Relaxed structures: R-3m PtCoO2(01-12) on R-3m CuAlO2(01-12)

1 cell of PtCoO2(01-12) on 1 of CuAlO2(01-12), with [2-1-10] along [2-1-10]; the film is strained by +0.7% and −4.5% in the plane and +2.2% along its normal. The learned potential PET-MAD placed the film on the substrate, for up to three pairs of terminations. DFT then relaxed up to 6 Å on each side of the interface, with the rest of the substrate held and the rest of the film rigid, and the same atoms of each slab alone.

The interface (8 Al, 5 Co, 8 Cu, 26 O and 5 Pt atoms), relaxed in r2SCAN+rVV10:
52
Lattice="2.8343 0 0 0 5.8806 0 0 0 43.2" pbc="T T F"
O 1.416 2.818 6.849
Cu 1.417 1.032 7.337
Al 2.834 3.791 7.413
O 1.416 5.087 7.758
O 2.833 3.541 9.247
Cu 0.001 1.752 9.718
Al 1.416 4.711 9.688
O 2.834 5.853 10.196
O 1.417 4.255 11.544
Cu 1.417 2.466 12.054
Al 0 5.406 12.054
O 1.417 0.677 12.572
O 0 4.937 13.893
Al 1.417 0.208 14.412
Cu 0 3.148 14.412
O 0 1.36 14.93
O 1.417 5.62 16.251
Al 0 0.891 16.769
Cu 1.417 3.832 16.769
O 1.417 2.043 17.287
O 0 0.422 18.609
Al 1.417 1.574 19.127
Cu 0 4.515 19.127
O 0 2.731 19.643
O 1.417 1.11 20.968
Al 0 2.261 21.482
Cu 1.417 5.213 21.491
O 1.417 3.428 21.991
O 0 1.805 23.319
Al 1.417 2.971 23.82
Cu 0 0.045 23.978
O 0 4.101 24.359
O 1.417 2.46 25.629
Co 0 3.543 26.213
Pt 1.417 0.604 26.288
O 1.417 4.611 26.826
O 0.001 3.002 28.038
Co 1.418 4.073 28.63
Pt 0 1.14 28.66
O 0.001 5.147 29.227
O 1.417 3.528 30.445
Pt 1.418 1.661 31.029
Co 0 4.602 31.031
O 1.418 5.676 31.609
O 0 4.051 32.825
Pt 2.833 2.176 33.382
Co 1.417 5.115 33.425
O 0 0.308 33.997
O 1.416 4.566 35.235
Pt 1.415 2.66 35.735
Co 2.834 5.704 35.793
O 1.416 0.834 36.389

The strained slab of R-3m PtCoO2(01-12) alone (5 Co, 10 O and 5 Pt atoms), relaxed in r2SCAN+rVV10:
20
Lattice="2.8343 0 0 0 5.8806 0 0 0 24" pbc="T T F"
O 1.417 2.442 6.622
Co 0 3.449 7.217
Pt 1.417 0.608 7.271
O 1.417 4.582 7.788
O 0 2.981 9.027
Pt 0.001 1.118 9.622
Co 1.417 4.056 9.595
O 0 5.129 10.195
O 1.417 3.503 11.416
Pt 1.418 1.634 12
Co 0 4.575 12.002
O 1.418 5.649 12.579
O 0.001 4.024 13.796
Pt 2.834 2.15 14.353
Co 1.417 5.088 14.396
O 0.001 0.281 14.968
O 1.416 4.539 16.205
Pt 1.415 2.633 16.706
Co 0 5.678 16.764
O 1.416 0.808 17.36
